Relaxed crystal structures

CoTaO4 (P2/c), relaxed in r2SCAN:
{"group": "P2/c", "cell": {"a": 4.47, "b": 5.455, "c": 4.928, "beta": 88.35}, "sites": [["Co", "2e", 0, 0.1397, 0.25], ["Ta", "2f", 0.5, 0.6776, 0.25], ["O", "4g", 0.2231, 0.109, 0.5725], ["O", "4g", 0.2662, 0.3829, 0.0861]]}
